Relaxed crystal structures

ZnGa2As2 (P63/mmc), relaxed in r2SCAN+rVV10:
{"group": "P6_3/mmc", "cell": {"a": 3.849, "c": 16.205}, "sites": [["Zn", "2c", "1/3", "2/3", 0.25], ["Ga", "4e", 0, 0, 0.0767], ["As", "4f", "1/3", "2/3", 0.644]]}

ZnGa2As2 (P3m1), relaxed in r2SCAN+rVV10:
{"group": "P3m1", "cell": {"a": 3.943, "c": 8.148}, "sites": [["As", "1a", 0, 0, 0], ["Zn", "1b", "1/3", "2/3", 0.1511], ["As", "1b", "1/3", "2/3", 0.4442], ["Ga", "1c", "2/3", "1/3", 0.547], ["Ga", "1c", "2/3", "1/3", 0.8494]]}

ZnGa2As2 (R-3m), relaxed in r2SCAN+rVV10:
{"group": "R-3m", "cell": {"a": 3.991, "c": 26.552}, "sites": [["Zn", "3a", 0, 0, 0], ["As", "6c", 0, 0, 0.0873], ["Ga", "6c", 0, 0, 0.4539]]}

ZnGa2As2 (Pmm2), relaxed in r2SCAN+rVV10:
{"group": "Pmm2", "cell": {"a": 3.917, "b": 3.954, "c": 27.26}, "sites": [["As", "1a", 0, 0, 0], ["Ga", "1c", 0.5, 0, 0.0567], ["As", "1d", 0.5, 0.5, 0.1088], ["Ga", "1b", 0, 0.5, 0.1617], ["As", "1a", 0, 0, 0.2137], ["Ga", "1c", 0.5, 0, 0.2665], ["As", "1d", 0.5, 0.5, 0.3186], ["Ga", "1b", 0, 0.5, 0.3714], ["As", "1a", 0, 0, 0.4234], ["Ga", "1c", 0.5, 0, 0.4763], ["As", "1d", 0.5, 0.5, 0.5283], ["Ga", "1b", 0, 0.5, 0.5812], ["As", "1a", 0, 0, 0.6331], ["Ga", "1c", 0.5, 0, 0.6859], ["As", "1d", 0.5, 0.5, 0.7387], ["Ga", "1b", 0, 0.5, 0.7944], ["Zn", "1a", 0, 0, 0.8565], ["Zn", "1d", 0.5, 0.5, 0.8702], ["Zn", "1b", 0, 0.5, 0.9439], ["Zn", "1c", 0.5, 0, 0.9268]]}

ZnGa2As2 (Pm), relaxed in r2SCAN+rVV10:
{"group": "Pm", "cell": {"a": 3.952, "b": 3.973, "c": 27.025, "beta": 92.92}, "sites": [["Zn", "1a", 0, 0, 0], ["Zn", "1a", 0.4831, 0, 0.9312], ["Zn", "1b", 0.0167, 0.5, 0.9137], ["Zn", "1b", 0.5043, 0.5, 0.984], ["Ga", "1a", 0.0279, 0, 0.4283], ["Ga", "1a", 0.1009, 0, 0.6389], ["Ga", "1a", 0.151, 0, 0.8511], ["Ga", "1a", 0.9527, 0, 0.2177], ["Ga", "1b", 0.4481, 0.5, 0.1124], ["Ga", "1b", 0.4918, 0.5, 0.323], ["Ga", "1b", 0.5646, 0.5, 0.5336], ["Ga", "1b", 0.6394, 0.5, 0.7441], ["As", "1a", 0.4346, 0, 0.1647], ["As", "1a", 0.5095, 0, 0.3754], ["As", "1a", 0.5825, 0, 0.586], ["As", "1a", 0.6387, 0, 0.7971], ["As", "1b", 0.0461, 0.5, 0.4807], ["As", "1b", 0.1204, 0.5, 0.6913], ["As", "1b", 0.9225, 0.5, 0.0572], ["As", "1b", 0.9734, 0.5, 0.2701]]}

ZnGa2As2 (Pm), relaxed in r2SCAN+rVV10:
{"group": "Pm", "cell": {"a": 3.982, "b": 3.969, "c": 105.896, "beta": 90.99}, "sites": [["Zn", "1a", 0, 0, 0], ["Zn", "1a", 0.0422, 0, 0.9664], ["Zn", "1a", 0.1018, 0, 0.932], ["Zn", "1a", 0.205, 0, 0.8964], ["Zn", "1a", 0.5075, 0, 0.9842], ["Zn", "1a", 0.5737, 0, 0.9491], ["Zn", "1a", 0.6326, 0, 0.915], ["Zn", "1a", 0.7276, 0, 0.8813], ["Zn", "1b", 0.0253, 0.5, 0.983], ["Zn", "1b", 0.069, 0.5, 0.9492], ["Zn", "1b", 0.1357, 0.5, 0.9146], ["Zn", "1b", 0.3105, 0.5, 0.8769], ["Zn", "1b", 0.4662, 0.5, 0.0023], ["Zn", "1b", 0.5448, 0.5, 0.9663], ["Zn", "1b", 0.599, 0.5, 0.932], ["Zn", "1b", 0.6636, 0.5, 0.8982], ["Ga", "1a", 0.4694, 0, 0.0456], ["Ga", "1a", 0.4933, 0, 0.0992], ["Ga", "1a", 0.5181, 0, 0.1527], ["Ga", "1a", 0.5429, 0, 0.2062], ["Ga", "1a", 0.5676, 0, 0.2598], ["Ga", "1a", 0.5923, 0, 0.3133], ["Ga", "1a", 0.617, 0, 0.3668], ["Ga", "1a", 0.6416, 0, 0.4204], ["Ga", "1a", 0.6663, 0, 0.4739], ["Ga", "1a", 0.6909, 0, 0.5274], ["Ga", "1a", 0.7154, 0, 0.581], ["Ga", "1a", 0.74, 0, 0.6345], ["Ga", "1a", 0.7645, 0, 0.688], ["Ga", "1a", 0.789, 0, 0.7415], ["Ga", "1a", 0.8135, 0, 0.7951], ["Ga", "1a", 0.8396, 0, 0.8486], ["Ga", "1b", 0.0057, 0.5, 0.126], ["Ga", "1b", 0.0305, 0.5, 0.1795], ["Ga", "1b", 0.0552, 0.5, 0.233], ["Ga", "1b", 0.0799, 0.5, 0.2865], ["Ga", "1b", 0.1046, 0.5, 0.3401], ["Ga", "1b", 0.1293, 0.5, 0.3936], ["Ga", "1b", 0.1539, 0.5, 0.4471], ["Ga", "1b", 0.1786, 0.5, 0.5007], ["Ga", "1b", 0.2031, 0.5, 0.5542], ["Ga", "1b", 0.2277, 0.5, 0.6077], ["Ga", "1b", 0.2522, 0.5, 0.6612], ["Ga", "1b", 0.2767, 0.5, 0.7148], ["Ga", "1b", 0.3012, 0.5, 0.7683], ["Ga", "1b", 0.3255, 0.5, 0.8218], ["Ga", "1b", 0.9564, 0.5, 0.0181], ["Ga", "1b", 0.9809, 0.5, 0.0724], ["As", "1a", 0.012, 0, 0.1394], ["As", "1a", 0.0367, 0, 0.1929], ["As", "1a", 0.0614, 0, 0.2464], ["As", "1a", 0.0861, 0, 0.3], ["As", "1a", 0.1108, 0, 0.3535], ["As", "1a", 0.1355, 0, 0.407], ["As", "1a", 0.1601, 0, 0.4605], ["As", "1a", 0.1847, 0, 0.5141], ["As", "1a", 0.2093, 0, 0.5676], ["As", "1a", 0.2338, 0, 0.6211], ["As", "1a", 0.2583, 0, 0.6747], ["As", "1a", 0.2828, 0, 0.7282], ["As", "1a", 0.3073, 0, 0.7817], ["As", "1a", 0.3332, 0, 0.8353], ["As", "1a", 0.9638, 0, 0.0322], ["As", "1a", 0.9872, 0, 0.0858], ["As", "1b", 0.4748, 0.5, 0.059], ["As", "1b", 0.4996, 0.5, 0.1126], ["As", "1b", 0.5243, 0.5, 0.1661], ["As", "1b", 0.5491, 0.5, 0.2197], ["As", "1b", 0.5738, 0.5, 0.2732], ["As", "1b", 0.5985, 0.5, 0.3267], ["As", "1b", 0.6231, 0.5, 0.3802], ["As", "1b", 0.6478, 0.5, 0.4338], ["As", "1b", 0.6724, 0.5, 0.4873], ["As", "1b", 0.697, 0.5, 0.5408], ["As", "1b", 0.7216, 0.5, 0.5944], ["As", "1b", 0.7461, 0.5, 0.6479], ["As", "1b", 0.7706, 0.5, 0.7014], ["As", "1b", 0.7951, 0.5, 0.755], ["As", "1b", 0.8194, 0.5, 0.8085], ["As", "1b", 0.8212, 0.5, 0.8628]]}

ZnGa2As2 (P3), relaxed in r2SCAN+rVV10:
{"group": "P3", "cell": {"a": 6.844, "c": 38.926}, "sites": [["As", "3d", 0.33, 0.0029, 0], ["Ga", "3d", 0.6668, 0.0002, 0.024], ["As", "3d", 0.6634, -0.0017, 0.0867], ["Ga", "1a", 0, 0, 0.1073], ["Ga", "1b", "1/3", "2/3", 0.1088], ["Ga", "1c", "2/3", "1/3", 0.1081], ["As", "1a", 0, 0, 0.1703], ["As", "1b", "1/3", "2/3", 0.1713], ["As", "1c", "2/3", "1/3", 0.1708], ["Ga", "3d", 0.3329, 0.0005, 0.1922], ["As", "3d", 0.3331, 0.0002, 0.2549], ["Ga", "3d", 0.6665, -0.0001, 0.2763], ["As", "3d", 0.6666, 0, 0.339], ["Ga", "1a", 0, 0, 0.3605], ["Ga", "1b", "1/3", "2/3", 0.3605], ["Ga", "1c", "2/3", "1/3", 0.3605], ["As", "1a", 0, 0, 0.4232], ["As", "1b", "1/3", "2/3", 0.4232], ["As", "1c", "2/3", "1/3", 0.4232], ["Ga", "3d", 0.3334, 0, 0.4446], ["As", "3d", 0.3336, -0.0002, 0.5073], ["Ga", "3d", 0.6674, 0.0003, 0.5287], ["As", "3d", 0.6678, 0.0004, 0.5914], ["Ga", "1a", 0, 0, 0.6135], ["Ga", "1b", "1/3", "2/3", 0.6123], ["Ga", "1c", "2/3", "1/3", 0.6128], ["As", "1a", 0, 0, 0.6765], ["As", "1b", "1/3", "2/3", 0.6748], ["As", "1c", "2/3", "1/3", 0.6754], ["Ga", "3d", 0.3357, -0.0014, 0.697], ["As", "3d", 0.3401, -0.0014, 0.7598], ["Ga", "3d", 0.6767, 0.0002, 0.7834], ["Zn", "3d", 0.1265, 0.4208, 0.8594], ["Zn", "3d", 0.426, 0.293, 0.8473], ["Zn", "3d", 0.4255, 0.1325, 0.936], ["Zn", "3d", 0.3076, 0.4277, 0.9172], ["Zn", "1a", 0, 0, 0.8301], ["Zn", "1a", 0, 0, 0.8953], ["Zn", "1a", 0, 0, 0.9588]]}

ZnGa2As2 (R3m), relaxed in r2SCAN+rVV10:
{"group": "R3m", "cell": {"a": 4.022, "c": 92.799}, "sites": [["As", "3a", 0, 0, 0], ["As", "3a", 0, 0, 0.3684], ["As", "3a", 0, 0, 0.7368], ["As", "3a", 0, 0, 0.1051], ["As", "3a", 0, 0, 0.4735], ["As", "3a", 0, 0, 0.8418], ["As", "3a", 0, 0, 0.2102], ["As", "3a", 0, 0, 0.5786], ["Ga", "3a", 0, 0, 0.342], ["Ga", "3a", 0, 0, 0.7104], ["Ga", "3a", 0, 0, 0.0787], ["Ga", "3a", 0, 0, 0.4471], ["Ga", "3a", 0, 0, 0.8154], ["Ga", "3a", 0, 0, 0.1838], ["Ga", "3a", 0, 0, 0.5522], ["Ga", "3a", 0, 0, 0.9206], ["Zn", "3a", 0, 0, 0.9468], ["Zn", "3a", 0, 0, 0.2911], ["Zn", "3a", 0, 0, 0.6287], ["Zn", "3a", 0, 0, 0.9745]]}

ZnGa2As2 (P3m1), relaxed in r2SCAN+rVV10:
{"group": "P3m1", "cell": {"a": 4.022, "c": 121.15}, "sites": [["Zn", "1a", 0, 0, 0], ["Zn", "1a", 0, 0, 0.0206], ["Zn", "1a", 0, 0, 0.0421], ["Zn", "1a", 0, 0, 0.9201], ["Zn", "1a", 0, 0, 0.9423], ["Zn", "1a", 0, 0, 0.9653], ["Zn", "1b", "1/3", "2/3", 0.0089], ["Zn", "1b", "1/3", "2/3", 0.03], ["Zn", "1b", "1/3", "2/3", 0.9329], ["Zn", "1b", "1/3", "2/3", 0.9602], ["Zn", "1b", "1/3", "2/3", 0.985], ["Zn", "1c", "2/3", "1/3", 0.0342], ["Zn", "1c", "2/3", "1/3", 0.9281], ["Zn", "1c", "2/3", "1/3", 0.9513], ["Zn", "1c", "2/3", "1/3", 0.9737], ["Zn", "1c", "2/3", "1/3", 0.9942], ["Ga", "1a", 0, 0, 0.122], ["Ga", "1a", 0, 0, 0.2025], ["Ga", "1a", 0, 0, 0.283], ["Ga", "1a", 0, 0, 0.3634], ["Ga", "1a", 0, 0, 0.4439], ["Ga", "1a", 0, 0, 0.5244], ["Ga", "1a", 0, 0, 0.6048], ["Ga", "1a", 0, 0, 0.6853], ["Ga", "1a", 0, 0, 0.7658], ["Ga", "1a", 0, 0, 0.8462], ["Ga", "1a", 0, 0, 0.9002], ["Ga", "1b", "1/3", "2/3", 0.0684], ["Ga", "1b", "1/3", "2/3", 0.1489], ["Ga", "1b", "1/3", "2/3", 0.2293], ["Ga", "1b", "1/3", "2/3", 0.3098], ["Ga", "1b", "1/3", "2/3", 0.3903], ["Ga", "1b", "1/3", "2/3", 0.4707], ["Ga", "1b", "1/3", "2/3", 0.5512], ["Ga", "1b", "1/3", "2/3", 0.6317], ["Ga", "1b", "1/3", "2/3", 0.7121], ["Ga", "1b", "1/3", "2/3", 0.7926], ["Ga", "1b", "1/3", "2/3", 0.8731], ["Ga", "1c", "2/3", "1/3", 0.0952], ["Ga", "1c", "2/3", "1/3", 0.1757], ["Ga", "1c", "2/3", "1/3", 0.2562], ["Ga", "1c", "2/3", "1/3", 0.3366], ["Ga", "1c", "2/3", "1/3", 0.4171], ["Ga", "1c", "2/3", "1/3", 0.4976], ["Ga", "1c", "2/3", "1/3", 0.578], ["Ga", "1c", "2/3", "1/3", 0.6585], ["Ga", "1c", "2/3", "1/3", 0.739], ["Ga", "1c", "2/3", "1/3", 0.8194], ["As", "1a", 0, 0, 0.0617], ["As", "1a", 0, 0, 0.1422], ["As", "1a", 0, 0, 0.2227], ["As", "1a", 0, 0, 0.3032], ["As", "1a", 0, 0, 0.3836], ["As", "1a", 0, 0, 0.4641], ["As", "1a", 0, 0, 0.5446], ["As", "1a", 0, 0, 0.625], ["As", "1a", 0, 0, 0.7055], ["As", "1a", 0, 0, 0.786], ["As", "1a", 0, 0, 0.8664], ["As", "1b", "1/3", "2/3", 0.0886], ["As", "1b", "1/3", "2/3", 0.1691], ["As", "1b", "1/3", "2/3", 0.2495], ["As", "1b", "1/3", "2/3", 0.33], ["As", "1b", "1/3", "2/3", 0.4105], ["As", "1b", "1/3", "2/3", 0.4909], ["As", "1b", "1/3", "2/3", 0.5714], ["As", "1b", "1/3", "2/3", 0.6519], ["As", "1b", "1/3", "2/3", 0.7323], ["As", "1b", "1/3", "2/3", 0.8128], ["As", "1b", "1/3", "2/3", 0.8934], ["As", "1c", "2/3", "1/3", 0.1154], ["As", "1c", "2/3", "1/3", 0.1959], ["As", "1c", "2/3", "1/3", 0.2763], ["As", "1c", "2/3", "1/3", 0.3568], ["As", "1c", "2/3", "1/3", 0.4373], ["As", "1c", "2/3", "1/3", 0.5177], ["As", "1c", "2/3", "1/3", 0.5982], ["As", "1c", "2/3", "1/3", 0.6787], ["As", "1c", "2/3", "1/3", 0.7591], ["As", "1c", "2/3", "1/3", 0.8396]]}

ZnGa2As2 (Pmn21), relaxed in r2SCAN+rVV10:
{"group": "Pmn2_1", "cell": {"a": 4.008, "b": 74.43, "c": 5.625}, "sites": [["Zn", "2a", 0, 0.0075, 0], ["Zn", "2a", 0, 0.0167, 0.4726], ["Zn", "2a", 0, 0.0406, 0.8316], ["Zn", "2a", 0, 0.0518, 0.271], ["Zn", "2a", 0, 0.9414, 0.5103], ["Zn", "2a", 0, 0.949, 0.0433], ["Zn", "2a", 0, 0.9739, 0.7114], ["Zn", "2a", 0, 0.9806, 0.2645], ["Ga", "2a", 0, 0.082, 0.4931], ["Ga", "2a", 0, 0.1372, 0.5026], ["Ga", "2a", 0, 0.1912, 0.5025], ["Ga", "2a", 0, 0.245, 0.5025], ["Ga", "2a", 0, 0.2987, 0.5024], ["Ga", "2a", 0, 0.3524, 0.5024], ["Ga", "2a", 0, 0.4061, 0.5024], ["Ga", "2a", 0, 0.4597, 0.5024], ["Ga", "2a", 0, 0.5134, 0.5023], ["Ga", "2a", 0, 0.5671, 0.5024], ["Ga", "2a", 0, 0.6208, 0.5024], ["Ga", "2a", 0, 0.6744, 0.5024], ["Ga", "2a", 0, 0.7281, 0.5025], ["Ga", "2a", 0, 0.7817, 0.5027], ["Ga", "2a", 0, 0.8353, 0.5031], ["Ga", "2a", 0, 0.8883, 0.5078], ["As", "2a", 0, 0.1101, 0.2543], ["As", "2a", 0, 0.1643, 0.2526], ["As", "2a", 0, 0.2181, 0.2522], ["As", "2a", 0, 0.2718, 0.2521], ["As", "2a", 0, 0.3255, 0.252], ["As", "2a", 0, 0.3792, 0.2519], ["As", "2a", 0, 0.4329, 0.2519], ["As", "2a", 0, 0.4866, 0.2519], ["As", "2a", 0, 0.5403, 0.2519], ["As", "2a", 0, 0.5939, 0.2519], ["As", "2a", 0, 0.6476, 0.252], ["As", "2a", 0, 0.7013, 0.252], ["As", "2a", 0, 0.7549, 0.252], ["As", "2a", 0, 0.8085, 0.252], ["As", "2a", 0, 0.862, 0.2514], ["As", "2a", 0, 0.9151, 0.2553]]}

ZnGa2As2 (P-3m1), relaxed in r2SCAN+rVV10:
{"group": "P-3m1", "cell": {"a": 4.022, "c": 60.976}, "sites": [["Zn", "2c", 0, 0, 0.0389], ["Zn", "2d", "1/3", "2/3", 0.0105], ["Zn", "2d", "1/3", "2/3", 0.0544], ["Zn", "2d", "1/3", "2/3", 0.9689], ["Ga", "2c", 0, 0, 0.1599], ["Ga", "2c", 0, 0, 0.3198], ["Ga", "2c", 0, 0, 0.4797], ["Ga", "2d", "1/3", "2/3", 0.2132], ["Ga", "2d", "1/3", "2/3", 0.3731], ["Ga", "2d", "1/3", "2/3", 0.5736], ["Ga", "2d", "1/3", "2/3", 0.7335], ["Ga", "2d", "1/3", "2/3", 0.8934], ["As", "2c", 0, 0, 0.2001], ["As", "2c", 0, 0, 0.3599], ["As", "2d", "1/3", "2/3", 0.0935], ["As", "2d", "1/3", "2/3", 0.2533], ["As", "2d", "1/3", "2/3", 0.4132], ["As", "2d", "1/3", "2/3", 0.5335], ["As", "2d", "1/3", "2/3", 0.6934], ["As", "2d", "1/3", "2/3", 0.8532]]}
